Relaxed structures: Ba0.5Sr0.5Sn0.25Ge0.75O3/Ba0.5Sr0.5Sn0.25Ti0.75O3 on Ba0.5Sr0.5Sn0.25Ge0.75O3(001)

Each layer is strained to the substrate's lattice, and an alloy is one ordered cell. In a superlattice, the layers' middles were held while the interfaces relaxed.

Bulk Ba0.5Sr0.5Sn0.25Ti0.75O3, strained in its (001) plane, started from a⁻a⁻c⁻ tilts (Ba0.5Sr0.5Sn0.25Ti0.75O3), relaxed in r2SCAN:
{"group": "P2/m", "cell": {"a": 5.54, "b": 8.075, "c": 5.54, "beta": 90.0}, "sites": [["Ba", "2j", 0.5, 0.254, 0], ["O", "2i", 0, 0.257, 0], ["O", "2l", 0.5, 0.2528, 0.5], ["O", "2m", 0.2382, 0, 0.2738], ["O", "2m", 0.2665, 0, 0.7536], ["O", "2n", 0.2438, 0.5, 0.7437], ["O", "2n", 0.2487, 0.5, 0.2513], ["Sn", "1a", 0, 0, 0], ["Sr", "2k", 0, 0.256, 0.5], ["Ti", "1b", 0, 0.5, 0], ["Ti", "1g", 0.5, 0, 0.5], ["Ti", "1h", 0.5, 0.5, 0.5]]}

A superlattice of the two layers (12 Ba, 8 Ge, 72 O, 6 Sn, 12 Sr and 10 Ti atoms), relaxed in r2SCAN:
120
Lattice="5.54 0 0 0 5.54 0 0.0003 0 47.7892" pbc="T T T"
Ba 2.769 0.003 2.012
O 2.772 2.772 2.037
O 5.539 0.002 2.059
Sr 5.538 2.773 2.055
Ge 5.539 0.002 3.921
O 1.351 1.417 3.92
O 4.191 1.419 3.921
Ge 2.77 2.772 3.928
O 1.349 4.123 3.921
O 4.188 4.126 3.92
Ba 2.77 0.001 5.832
O 5.539 0.001 5.789
Sr 0 2.771 5.815
O 2.77 2.771 5.832
Sn 0 0 7.835
O 1.415 1.471 7.835
O 4.124 1.47 7.835
Ge 2.77 2.77 7.835
O 1.416 4.07 7.835
O 4.125 4.069 7.835
Ba 2.77 0 9.841
O 2.77 2.77 9.842
O 0 0 9.885
Sr 0 2.77 9.863
Ge 0 0 11.753
O 1.351 1.417 11.752
O 4.19 1.418 11.753
Ge 2.77 2.77 11.753
O 1.351 4.122 11.753
O 4.189 4.122 11.753
O 0 0 13.62
Sr 0 2.77 13.642
Ba 2.77 0 13.664
O 2.77 2.77 13.663
Sn 0 0 15.674
O 1.415 1.471 15.674
O 4.123 1.47 15.674
Ge 2.77 2.77 15.672
O 1.417 4.07 15.673
O 4.125 4.069 15.673
O 0 -0.001 17.725
Ba 2.77 0 17.684
Sr 0 2.77 17.703
O 2.77 2.77 17.685
O 1.353 1.413 19.601
O 4.194 1.418 19.6
Ge 2.77 2.77 19.594
O 1.347 4.121 19.6
O 4.188 4.127 19.601
Ge 0 5.539 19.6
Ba 2.77 -0.001 21.514
Sr 0 2.769 21.47
O 2.771 2.769 21.488
O 0 5.539 21.469
O 4.104 1.401 23.566
O 1.359 1.477 23.566
Ti 2.771 2.769 23.571
O 1.437 4.138 23.566
O 4.182 4.062 23.565
Sn 0 5.539 23.554
Ba 2.77 0 25.604
Sr 0 2.77 25.612
O 2.771 2.77 25.587
O 0 5.539 25.637
Ti 0 0 27.592
O 1.377 1.396 27.596
O 4.185 1.417 27.595
Ti 2.77 2.77 27.604
O 1.355 4.122 27.596
O 4.164 4.144 27.596
O 0 0 29.561
Ba 2.77 0 29.584
Sr 0 2.77 29.565
O 2.77 2.77 29.592
Sn 0 0 31.64
O 4.063 1.364 31.64
O 1.319 1.518 31.64
Ti 2.77 2.77 31.64
O 4.221 4.022 31.64
O 1.478 4.176 31.64
O 0 0 33.715
Ba 2.77 0 33.691
Sr 0 2.77 33.707
O 2.77 2.77 33.681
Ti 0 0 35.677
O 1.378 1.392 35.677
O 4.19 1.42 35.677
Ti 2.77 2.77 35.677
O 1.351 4.12 35.677
O 4.162 4.148 35.677
O 0 0 37.639
Sr 0 2.77 37.647
Ba 2.77 0 37.663
O 2.77 2.77 37.673
Sn 0 0 39.712
O 4.066 1.368 39.709
O 1.322 1.516 39.709
Ti 2.77 2.77 39.705
O 4.218 4.025 39.709
O 1.474 4.173 39.709
Ba 2.77 0.001 41.759
Sr 0 2.771 41.778
O 2.77 2.771 41.75
O 5.539 5.539 41.781
Ti 5.539 0.002 43.746
O 1.373 1.4 43.738
O 4.183 1.416 43.74
Ti 2.769 2.772 43.732
O 1.356 4.126 43.741
O 4.166 4.142 43.741
Ba 2.769 0.002 45.728
O 5.54 0.004 45.693
O 2.77 2.771 45.743
Sr 5.538 2.773 45.718
Sn 5.54 0.003 47.769
O 4.134 1.433 47.758
O 1.388 1.45 47.759
Ti 2.77 2.773 47.756
O 1.406 4.111 47.758
O 4.153 4.094 47.757
